Relaxed structures from a DFT study of these cases:
- an O vacancy with added N near the interface of amorphous HfO2 on amorphous InGaZn4O7
- an O vacancy near the interface of amorphous HfO2 on amorphous InGaZn4O7

They can include metastable forms and reference structures, such as a clean host or a free molecule. Learned potentials proposed many of the starting structures, and made any amorphous part.

A periodic cell (Ga11Hf40In11NO156Zn44, net moment 1 μB), relaxed in r2SCAN:
263
Lattice="11 0 0 0 11 0 0 0 26.5684" pbc="T T T"
O 4.41 8.604 0.129
O 10.948 7.114 0.545
O 2.965 6.466 0.661
In 1.457 2.528 0.853
O 6.779 8.977 0.926
O 9.722 9.498 0.858
Zn 7.346 7.118 1.119
Zn 0.145 10.799 1.064
O 6.179 5.562 1.301
O 1.897 9.988 1.338
Zn 5.898 1.803 1.446
O 1.281 4.489 1.484
Zn 2.882 8.373 1.45
O 5.176 10.986 1.512
In 7.999 10.518 1.594
O 10.845 1.581 2.021
Zn 4.437 6.017 1.985
Zn 3.326 0.073 2.136
Zn 10.165 7.929 2.177
O 7.795 1.461 2.289
O 2.617 1.865 2.474
O 5.37 3.278 2.543
Zn 5.543 9.152 2.526
O 8.889 4.15 2.671
Zn 6.912 4.38 2.699
Ga 9.288 2.386 2.773
O 8.419 7.282 2.779
O 4.236 7.815 2.87
Zn 1.464 5.203 3.226
O 3.447 5.439 3.609
O 0.109 6.545 3.632
O 7.041 9.987 3.58
Zn 0.975 1.869 3.716
In 3.726 3.235 3.736
O 10.261 9.212 3.886
O 3.986 10.607 3.995
In 9.033 5.741 4.12
Zn 5.785 0.272 4.38
O 1.708 3.552 4.436
O 9.95 1.913 4.51
O 2.189 8.397 4.542
Zn 8.212 8.739 4.475
O 7.074 4.922 4.612
Ga 3.602 7.063 4.614
Ga 0.405 7.994 4.748
Zn 10.137 10.975 4.704
O 5.038 2.098 5.014
O 1.262 0.328 5.083
Ga 2.735 10.066 5.163
Zn 6.367 3.407 5.49
O 8.275 7.233 5.667
O 5.046 7.424 5.703
Zn 1.052 4.729 5.911
O 10.052 5.003 5.859
Zn 9.557 3.111 6.101
Zn 6.527 6.187 6.093
O 8.866 10.411 6.064
O 2.389 6.147 6.226
O 5.993 10.889 6.394
Ga 1.165 1.391 6.628
O 0.103 7.977 6.556
Zn 4.659 1.36 6.748
O 7.764 2.464 6.725
Zn 5.357 9.022 6.732
Ga 7.692 0.549 6.911
O 0.456 3.04 6.92
O 5.347 4.555 6.882
O 3.274 9.531 6.891
In 9.472 6.609 7.324
Zn 10.185 9.597 7.323
O 2.838 1.175 7.386
Zn 3.708 5.37 7.459
Zn 1.973 7.724 7.535
O 0.054 0.342 7.674
O 7.635 5.58 7.969
In 6.588 3.714 8.426
O 6.324 8.402 8.364
O 5.19 2.095 8.493
Ga 2.627 10.513 8.458
O 7.72 0.333 8.733
Zn 0.611 3.916 8.71
O 10.732 5.645 8.736
O 9.387 8.438 8.702
O 3.468 6.984 8.817
O 1.428 9.15 8.848
O 2.576 4.239 8.882
Zn 3.285 2.451 9.146
Ga 0.135 0.951 9.415
Zn 4.606 8.433 9.435
Zn 5.737 0.577 9.504
In 6.769 6.539 9.611
O 4.14 10.329 9.648
O 1.964 0.871 9.781
O 10.594 2.636 9.779
In 7.723 9.419 9.773
O 5.343 5.008 10.044
In 10.898 8.954 10.29
O 7.319 3.168 10.446
In 3.273 5.61 10.42
O 10.076 10.898 10.443
Zn 8.226 1.4 10.469
Ga 10.345 5.937 10.483
O 8.471 6.111 10.864
O 6.051 8.156 10.86
O 6.775 0.059 11.038
O 3.961 2.288 11.051
O 0.572 7.171 11.119
In 3.213 0.233 11.445
Zn 5.536 3.482 11.377
O 8.968 8.8 11.421
Zn 8.463 4.263 11.626
Zn 10.765 2.593 11.737
O 10.471 4.554 11.722
O 1.775 9.836 12.014
O 2.281 4.797 12.138
O 3.816 6.965 12.081
Zn 2.128 7.969 12.236
O 9.091 1.655 12.304
Zn 2.643 2.922 12.319
Zn 9.193 10.553 12.327
Zn 8.444 7.338 12.54
Ga 5.382 7.884 12.546
Zn 6.229 0.191 12.886
O 1.092 1.798 12.878
Zn 0.534 5.462 13.133
O 4.315 0.563 13.239
O 5.098 4.129 13.209
O 6.733 6.93 13.405
O 8.31 4.167 13.588
Zn 3.557 5.376 13.584
O 7.66 10.194 13.649
Zn 1.126 10.719 13.705
O 1.444 7.115 13.835
O 10.338 9.928 13.832
O 6.622 1.918 13.867
Ga 8.4 2.337 13.91
O 9.64 6.615 13.928
Zn 6.582 5.041 13.961
N 5.073 8.817 14.184
O 2.99 2.904 14.299
Zn 10.781 8.124 14.292
Hf 4.873 2.349 14.727
O 10.97 4.215 14.677
O 4.385 7.624 14.806
Zn 4.056 10.361 14.829
Hf 1.136 2.575 14.942
O 2.29 9.55 15.028
O 9.454 1.561 15.227
Hf 8.787 10.443 15.259
Hf 9.312 5.196 15.376
O 1.106 0.715 15.497
O 2.98 5.569 15.46
Hf 6.393 7.716 15.596
O 7.278 5.836 15.666
Hf 2.408 7.52 15.657
O 8.317 8.482 15.962
O 4.732 0.8 16.079
O 5.108 3.784 16.086
O 0.52 7.844 16.208
O 8.205 3.702 16.262
O 7.498 0.487 16.453
O 10.264 9.997 16.538
O 1.834 3.178 16.763
O 5.742 9.117 16.937
Hf 1.299 10.225 16.905
O 5.41 6.565 17.105
Hf 3.351 4.526 17.171
O 9.737 6.072 17.159
Hf 8.698 2.02 17.297
Hf 6.621 4.711 17.44
Hf 9.874 8.115 17.366
O 2.8 8.74 17.361
Hf 5.852 0.085 17.665
O 1.927 0.655 18.081
O 10.258 3.518 18.097
O 2.921 6.204 18.209
O 10.186 1.008 18.279
Hf 4.444 7.925 18.256
O 7.258 2.913 18.401
Hf 0.902 2.277 18.518
O 4.889 4.261 18.536
O 0.152 9.364 18.665
O 7.683 5.816 18.811
O 7.568 0.39 18.919
O 8.586 8.692 18.851
O 4.81 9.861 18.995
O 5.084 1.47 19.196
O 2.342 3.78 19.16
Hf 9.586 5.113 19.22
O 0.343 6.831 19.417
Hf 9.38 10.573 19.591
O 5.637 7.398 19.852
Hf 4.201 3.201 20.116
Hf 1.866 5.645 20.091
Hf 7.656 7.661 20.313
Hf 1.061 8.714 20.337
Hf 7.244 2.001 20.368
O 8.679 3.652 20.429
O 0.682 1.967 20.518
O 2.822 7.545 20.534
O 2.41 10.264 20.543
Hf 4.365 10.95 20.568
O 10.992 4.633 20.737
O 9.03 1.123 20.837
O 9.032 6.418 20.945
O 5.904 3.406 21.122
O 10.919 10.326 21.059
O 3.352 1.633 21.216
O 3.571 4.95 21.194
O 8.406 9.496 21.256
O 6.2 0.483 21.393
Hf 10.08 2.734 21.569
Hf 4.698 7.391 21.689
Hf 1.604 0.654 21.863
O 4.705 9.448 21.924
O 10.991 7.998 22.068
O 6.721 8.005 22.164
O 1.43 5.953 22.305
Hf 10.244 5.89 22.491
O 5.765 5.884 22.614
O 7.828 2.507 22.657
Hf 9.903 9.86 22.849
Hf 6.59 10.05 22.751
O 10.856 1.141 22.936
O 1.743 3.258 22.966
Hf 6.561 4.072 22.989
O 1.698 9.724 23.046
O 10.312 3.937 23.203
Hf 2.966 4.677 23.154
O 8.29 5.485 23.44
O 3.572 7.269 23.368
Hf 1.548 7.717 23.486
O 8.299 10.884 23.544
O 4.64 3.484 23.635
O 2.342 0.995 23.82
O 8.851 8.264 23.775
Hf 7.124 7.075 24.1
O 5.746 0.571 24.202
Hf 0.567 2.444 24.494
O 10.957 6.71 24.47
O 6.069 8.878 24.512
Hf 7.768 1.501 24.657
O 10.803 9.66 24.732
Hf 4.071 1.885 24.856
Zn 9.167 4.127 24.909
O 2.459 5.669 24.865
O 7.214 3.578 24.974
O 9.562 2.082 25.088
Hf 1.866 10.419 25.07
O 5.607 6.09 25.229
O 2.152 8.385 25.311
Hf 3.922 7.142 25.486
O 2.427 2.907 25.604
O 0.01 4.089 25.743
Hf 9.853 8.103 25.65
O 3.699 0.026 25.759
O 8.186 7.013 25.911
O 0.815 0.891 26.056
Hf 5.581 10.173 26.077
O 7.316 0.363 26.299
Zn 5.931 4.393 26.277
O 5.159 2.58 26.355
Hf 1.101 5.645 26.417

A periodic cell (Ga11Hf40In11NO156Zn44, charge -1), relaxed in r2SCAN:
263
Lattice="11 0 0 0 11 0 0 0 26.5684" pbc="T T T"
O 4.387 8.611 0.144
O 10.949 7.106 0.553
O 2.949 6.471 0.669
In 1.457 2.505 0.845
O 6.778 8.957 0.904
O 9.716 9.486 0.868
Zn 7.346 7.096 1.109
Zn 0.156 10.77 1.052
O 6.18 5.536 1.318
Zn 5.913 1.781 1.412
O 1.285 4.468 1.476
Zn 2.861 8.357 1.462
O 1.862 9.954 1.492
O 5.175 10.968 1.52
In 7.992 10.499 1.583
O 10.858 1.559 2.028
Zn 4.433 6.012 1.966
Zn 3.33 0.055 2.139
Zn 10.169 7.92 2.173
O 7.804 1.427 2.323
O 2.628 1.853 2.469
Zn 5.544 9.128 2.497
O 5.415 3.221 2.578
O 8.909 4.114 2.676
Zn 6.932 4.356 2.696
Ga 9.303 2.349 2.783
O 8.43 7.248 2.776
O 4.247 7.791 2.876
Zn 1.48 5.17 3.216
O 3.462 5.407 3.602
O 0.124 6.505 3.642
O 7.055 9.944 3.57
Zn 0.994 1.836 3.714
In 3.746 3.204 3.73
O 10.271 9.174 3.896
O 3.999 10.584 3.993
In 9.054 5.708 4.117
Zn 5.8 0.245 4.353
O 1.73 3.52 4.436
O 9.974 1.874 4.519
O 2.2 8.35 4.545
Zn 8.227 8.702 4.467
O 7.101 4.879 4.618
Ga 3.625 7.03 4.608
Zn 10.165 10.935 4.727
Ga 0.415 7.955 4.753
O 5.037 2.06 5.028
O 1.281 0.296 5.087
Ga 2.749 10.026 5.148
Zn 6.38 3.359 5.472
O 8.298 7.196 5.661
O 5.07 7.375 5.693
Zn 1.069 4.695 5.91
O 10.071 4.965 5.852
Zn 9.582 3.074 6.107
Zn 6.548 6.143 6.096
O 8.922 10.37 6.101
O 2.41 6.099 6.24
O 6.035 10.843 6.345
Ga 1.2 1.361 6.637
O 0.117 7.938 6.56
O 7.79 2.415 6.709
Zn 5.392 8.988 6.71
Zn 4.701 1.287 6.764
Ga 7.713 0.495 6.918
O 0.485 3.01 6.919
O 5.367 4.504 6.867
O 3.308 9.484 6.854
In 9.493 6.585 7.321
O 2.87 1.133 7.385
Zn 10.251 9.573 7.393
Zn 3.731 5.305 7.475
Zn 2.013 7.677 7.538
O 0.101 0.336 7.703
O 7.661 5.509 7.937
O 6.4 8.328 8.281
In 6.598 3.647 8.409
Ga 2.694 10.464 8.447
O 5.265 2.008 8.485
O 7.725 0.275 8.725
Zn 0.674 3.895 8.718
O 10.707 5.571 8.722
O 9.441 8.385 8.75
O 3.507 6.907 8.82
O 1.453 9.119 8.802
O 2.637 4.153 8.866
Zn 3.351 2.361 9.205
Zn 4.68 8.366 9.376
Ga 0.272 0.932 9.453
O 4.248 10.252 9.504
In 6.776 6.454 9.566
Zn 5.77 0.553 9.656
O 2.078 0.768 9.831
O 10.725 2.612 9.82
In 7.751 9.352 9.775
O 5.37 4.902 9.998
Zn 8.304 1.366 10.408
O 7.397 3.134 10.391
In 3.306 5.518 10.44
In 10.997 8.965 10.358
O 10.105 10.899 10.37
Ga 10.31 5.939 10.459
O 6.101 8.007 10.778
O 8.454 6.135 10.86
O 4.117 2.103 11.009
O 0.602 7.101 11.05
O 6.979 10.984 11.087
Zn 5.592 3.368 11.355
O 8.978 8.866 11.491
In 3.362 10.958 11.528
Zn 8.431 4.289 11.634
O 10.428 4.578 11.724
Zn 10.78 2.657 11.781
O 1.525 9.799 11.902
O 2.3 4.583 12.061
O 3.745 6.867 12.081
Zn 2.136 7.996 12.184
Zn 9.392 10.644 12.239
O 9.092 1.628 12.285
Zn 2.77 2.67 12.412
Zn 8.293 7.408 12.543
Ga 5.193 8.011 12.463
N 4.657 9.767 12.663
Zn 6.32 10.761 12.932
O 1.003 1.866 13.001
O 5.144 4.029 13.149
Zn 0.59 5.478 13.057
O 6.52 7.058 13.38
O 3.623 1.087 13.459
O 8.174 4.126 13.555
Zn 3.493 5.166 13.6
Zn 1.045 10.913 13.697
O 6.529 1.619 13.765
Ga 8.253 2.287 13.844
O 1.407 7.151 13.763
O 9.549 6.698 13.872
O 10.21 10.011 13.874
Zn 6.47 5.12 13.955
Zn 10.758 8.157 14.307
O 7.2 9.579 14.29
O 2.951 3.306 14.454
Zn 4.073 10.257 14.523
O 10.937 4.316 14.641
Hf 4.794 2.247 14.668
O 4.509 8.183 14.904
O 2.167 9.767 14.903
Hf 1.147 2.743 14.995
O 9.293 1.553 15.174
Hf 9.275 5.295 15.336
O 3.098 5.792 15.44
Hf 2.572 7.748 15.438
Hf 8.745 10.349 15.37
Hf 6.498 7.875 15.506
O 0.973 0.913 15.637
O 7.253 5.923 15.586
O 4.761 0.691 16.003
O 5.12 3.791 16.033
O 0.62 7.959 16.148
O 8.48 8.365 16.127
O 8.201 3.797 16.239
O 7.532 0.481 16.55
O 10.247 10.034 16.628
O 1.825 3.35 16.85
Hf 1.302 10.306 16.874
O 5.911 9.099 17.048
Hf 3.399 4.653 17.09
O 9.804 6.04 17.133
O 5.39 6.536 17.061
Hf 8.732 2.091 17.209
O 2.862 8.779 17.235
Hf 6.589 4.733 17.368
Hf 10.078 8.054 17.45
Hf 5.837 0.071 17.653
O 1.942 0.71 18.11
O 10.243 3.528 18.073
Hf 4.47 7.931 18.177
O 10.136 1.048 18.307
O 7.239 2.855 18.326
O 2.968 6.212 18.331
Hf 0.902 2.316 18.525
O 4.877 4.25 18.5
O 0.305 9.403 18.652
O 7.676 5.822 18.764
O 8.742 8.659 18.932
O 7.475 0.264 19.018
O 4.71 9.884 18.964
O 5.084 1.488 19.218
Hf 9.556 5.112 19.19
O 2.295 3.778 19.284
O 0.288 6.842 19.346
Hf 9.35 10.603 19.562
O 5.611 7.419 19.835
Hf 4.178 3.222 20.087
Hf 1.843 5.666 20.091
Hf 7.192 1.973 20.3
Hf 7.644 7.668 20.286
O 8.631 3.628 20.384
Hf 1.049 8.755 20.368
O 0.607 1.983 20.531
O 2.736 7.564 20.642
O 2.379 10.297 20.57
Hf 4.341 10.958 20.56
O 10.926 4.665 20.75
O 8.963 1.108 20.854
O 8.97 6.398 20.949
O 5.89 3.397 21.118
O 10.862 10.329 21.06
O 3.32 1.654 21.194
O 3.589 5.018 21.203
O 8.331 9.506 21.3
O 6.149 0.507 21.438
Hf 9.989 2.728 21.574
Hf 4.674 7.351 21.669
Hf 1.569 0.703 21.839
O 4.699 9.424 21.892
O 10.944 7.974 22.072
O 6.696 7.961 22.16
O 1.398 5.926 22.325
Hf 10.216 5.88 22.469
O 7.861 2.521 22.688
O 5.738 5.864 22.662
Hf 6.586 10.017 22.705
Hf 9.868 9.854 22.846
O 10.828 1.137 22.957
O 1.739 3.253 22.966
Hf 6.538 4.047 22.974
O 1.637 9.714 23.016
Hf 2.961 4.678 23.147
O 10.3 3.923 23.212
O 8.272 5.468 23.446
O 3.563 7.268 23.373
Hf 1.534 7.704 23.459
O 4.622 3.467 23.637
O 8.268 10.867 23.573
O 2.347 0.988 23.792
O 8.825 8.247 23.786
Hf 7.098 7.057 24.094
O 5.715 0.585 24.244
Hf 0.536 2.46 24.484
O 10.96 6.707 24.485
O 6.046 8.875 24.507
Hf 7.754 1.496 24.656
O 10.769 9.66 24.738
Hf 4.052 1.872 24.854
Zn 9.132 4.131 24.902
O 2.465 5.657 24.875
O 7.172 3.565 24.983
Hf 1.829 10.419 25.007
O 9.539 2.085 25.119
O 5.589 6.107 25.269
O 2.137 8.399 25.289
Hf 3.903 7.156 25.481
O 2.388 2.899 25.593
Hf 9.844 8.081 25.639
O 10.979 4.096 25.747
O 3.654 0.013 25.771
O 8.185 6.978 25.912
O 0.806 0.868 26.057
Hf 5.556 10.174 26.059
O 7.276 0.39 26.33
Zn 5.898 4.389 26.27
O 5.092 2.596 26.383
Hf 1.088 5.633 26.405

A periodic cell (Ga11Hf40In11NO156Zn44, charge +3), relaxed in r2SCAN:
263
Lattice="11 0 0 0 11 0 0 0 26.5684" pbc="T T T"
O 4.421 8.614 0.083
O 2.953 6.499 0.627
O 10.926 7.168 0.599
In 1.507 2.6 0.799
O 6.762 9.004 0.929
O 9.703 9.546 0.911
Zn 0.13 10.858 1.029
Zn 7.301 7.141 1.135
O 6.143 5.577 1.303
O 1.872 10.018 1.291
Zn 2.858 8.407 1.38
O 5.181 0.013 1.507
Zn 5.854 1.844 1.485
O 1.335 4.534 1.478
In 7.964 10.552 1.614
O 10.835 1.645 1.964
Zn 4.375 5.983 1.96
Zn 3.31 0.097 2.071
Zn 10.11 7.96 2.227
O 7.755 1.497 2.274
O 2.605 1.888 2.429
Zn 5.516 9.191 2.517
O 5.314 3.31 2.591
Ga 9.264 2.404 2.736
O 8.844 4.164 2.66
Zn 6.872 4.39 2.706
O 8.362 7.282 2.808
O 4.226 7.825 2.804
Zn 1.413 5.188 3.26
O 3.394 5.457 3.629
O 7.015 9.994 3.598
Zn 0.938 1.841 3.657
O 0.035 6.488 3.674
In 3.668 3.231 3.765
O 10.21 9.165 3.948
O 3.944 10.548 3.921
In 8.966 5.718 4.137
Zn 5.714 0.232 4.402
O 1.651 3.513 4.442
O 9.887 1.872 4.476
Ga 3.636 7.126 4.496
O 2.138 8.326 4.537
Zn 8.132 8.686 4.479
O 7.017 4.868 4.641
Zn 10.046 10.946 4.701
Ga 0.353 7.925 4.789
O 1.222 0.302 5.012
O 4.956 2.042 5.038
Ga 2.679 10.031 5.086
Zn 6.295 3.345 5.478
O 8.165 7.19 5.699
O 4.972 7.373 5.72
Zn 0.902 4.637 5.931
O 9.916 4.92 5.876
Zn 9.443 3.024 6.079
Zn 6.435 6.118 6.114
O 8.795 10.41 6.103
O 2.186 6 6.382
O 5.912 10.823 6.402
Ga 1.111 1.336 6.567
O 10.977 7.888 6.578
Zn 4.609 1.302 6.79
O 7.665 2.394 6.77
Zn 5.279 8.965 6.775
O 3.248 9.521 6.793
O 0.33 2.933 6.921
O 5.272 4.465 6.896
Ga 7.58 0.48 6.968
In 9.343 6.521 7.342
Zn 10.067 9.509 7.302
O 2.769 1.141 7.356
Zn 3.614 5.242 7.424
O 0.091 0.194 7.629
Zn 1.814 7.521 7.597
O 7.507 5.518 8.053
Ga 2.534 10.419 8.307
In 6.512 3.627 8.442
O 6.249 8.3 8.426
O 5.118 2.007 8.57
Zn 0.55 3.833 8.698
O 10.605 5.527 8.72
O 9.287 8.364 8.728
O 7.538 0.232 8.787
O 3.431 6.843 8.837
O 1.421 9.014 8.815
O 2.511 4.072 8.922
Zn 3.221 2.298 9.196
Ga 0.059 0.88 9.337
Zn 4.508 8.325 9.456
O 4.061 10.222 9.513
Zn 5.634 0.509 9.674
O 1.884 0.773 9.726
In 6.614 6.455 9.707
O 10.546 2.548 9.783
In 7.618 9.328 9.826
O 5.272 4.832 10.115
In 10.832 8.863 10.222
O 9.93 10.854 10.319
O 7.293 3.015 10.447
In 3.205 5.474 10.398
Zn 8.205 1.252 10.491
Ga 10.221 5.819 10.465
O 8.363 6.042 10.902
O 0.465 7.03 11.044
O 5.84 8.056 10.965
O 4 1.864 11.173
O 6.762 10.925 11.173
In 2.99 10.849 11.262
Zn 5.508 3.248 11.372
O 8.9 8.825 11.487
Zn 8.392 4.154 11.608
Zn 10.72 2.506 11.737
O 10.4 4.445 11.705
O 1.256 9.674 11.742
O 2.265 4.514 12.059
O 3.619 6.831 12.122
Zn 1.891 7.862 12.198
Zn 2.642 2.64 12.305
Zn 9.46 10.52 12.278
O 9.081 1.475 12.391
Zn 8.361 7.32 12.519
Ga 5.045 7.904 12.714
O 1.026 1.63 12.876
N 3.889 9.72 12.946
Zn 0.573 5.308 13.067
Zn 6.55 10.874 13.074
O 5.17 4.006 13.187
Zn 3.563 5.183 13.398
O 6.617 7.041 13.379
O 8.255 4.052 13.549
Zn 1.075 10.63 13.564
O 4.647 10.717 13.657
O 1.37 6.977 13.845
O 2.807 9.406 13.832
O 6.66 1.685 13.937
Zn 6.591 5.105 13.879
O 9.591 6.571 13.855
O 10.265 9.878 13.947
Ga 8.436 2.252 14
O 3.051 2.566 14.265
O 7.356 9.598 14.295
Zn 10.747 8.007 14.393
O 0.024 4.059 14.571
O 4.65 7.868 14.74
Hf 4.973 2.433 14.793
Hf 1.133 2.382 14.959
O 3.042 5.478 15.209
O 9.664 1.575 15.272
Hf 9.387 5.13 15.274
O 1.316 0.416 15.396
Hf 2.7 7.481 15.417
Hf 6.729 7.835 15.445
O 7.376 5.851 15.538
Zn 4.377 10.144 15.508
Hf 8.907 10.308 15.482
O 5.118 3.934 16.056
O 0.82 8.175 16.114
O 8.632 8.343 16.144
O 4.823 1.005 16.208
O 8.216 3.701 16.195
O 7.646 0.577 16.475
O 1.865 3.187 16.692
O 3.138 9.216 16.737
O 5.874 9.353 16.758
O 10.287 10.031 16.905
O 9.921 6.029 16.971
Hf 3.33 4.667 17.052
O 5.834 6.825 17.093
Hf 1.369 10.288 17.077
Hf 8.786 2.115 17.332
Hf 6.692 4.843 17.371
O 3.143 6.699 17.425
Hf 10.283 7.95 17.54
Hf 5.975 0.298 17.713
Hf 4.657 8.105 18.012
O 10.279 3.578 18.082
O 1.979 0.793 18.158
O 10.274 1.1 18.358
O 7.281 3.013 18.365
O 4.85 4.528 18.453
Hf 0.93 2.413 18.561
O 7.789 5.91 18.737
O 0.71 9.145 18.722
O 7.631 0.494 18.948
O 8.928 8.676 18.949
O 4.831 10.037 18.898
O 2.3 4.101 19.066
O 5.187 1.639 19.21
Hf 9.604 5.147 19.22
O 0.223 6.584 19.177
Hf 9.391 10.664 19.617
O 5.614 7.556 19.76
Hf 4.237 3.401 20.067
Hf 7.697 7.735 20.274
Hf 7.247 2.118 20.382
O 8.683 3.691 20.425
Hf 1.649 5.626 20.371
Hf 4.42 0.113 20.537
O 0.641 2.134 20.536
O 2.716 7.467 20.614
Hf 1.236 8.925 20.593
O 2.483 10.456 20.676
O 9.012 1.187 20.887
O 10.885 4.706 20.888
O 8.956 6.449 20.996
O 10.895 10.422 21.046
O 3.366 1.83 21.088
O 5.913 3.559 21.092
O 8.343 9.588 21.239
O 3.43 4.865 21.313
O 6.202 0.608 21.419
Hf 10.008 2.803 21.66
Hf 4.706 7.452 21.658
O 4.762 9.519 21.813
Hf 1.628 0.916 21.898
O 0.016 7.928 22.043
O 6.736 8.028 22.134
O 1.372 5.851 22.459
O 5.727 5.94 22.571
Hf 10.09 5.987 22.629
O 7.817 2.602 22.656
Hf 6.638 10.077 22.672
O 1.592 3.061 22.857
Hf 9.969 9.902 22.895
O 10.84 1.143 23.002
Hf 6.511 4.143 23.021
O 1.514 9.679 22.998
O 10.239 3.995 23.315
Hf 2.827 4.479 23.265
O 3.598 7.439 23.362
O 8.215 5.515 23.494
Hf 1.554 7.659 23.53
O 8.323 10.905 23.546
O 4.61 3.481 23.625
O 2.543 0.884 23.738
O 8.927 8.228 23.729
Hf 7.105 7.153 24.103
O 5.745 0.644 24.214
O 6.116 8.963 24.468
Hf 0.435 2.492 24.556
O 10.939 6.744 24.561
Hf 7.734 1.503 24.663
O 2.426 5.745 24.829
O 10.758 9.754 24.815
Hf 4.115 1.856 24.865
O 7.17 3.582 25.002
Zn 9.095 4.151 25.027
Hf 1.867 10.438 25.032
O 9.509 2.105 25.181
O 5.613 6.105 25.193
O 2.129 8.425 25.32
O 2.388 3.019 25.402
Hf 3.932 7.159 25.449
Hf 9.838 8.165 25.71
O 3.686 0.05 25.813
O 10.967 4.134 25.818
O 8.154 7.105 25.919
O 0.868 0.965 26.023
Hf 5.584 10.193 26.081
O 7.316 0.371 26.29
Zn 5.904 4.412 26.296
O 5.08 2.628 26.409
Hf 1.079 5.717 26.435
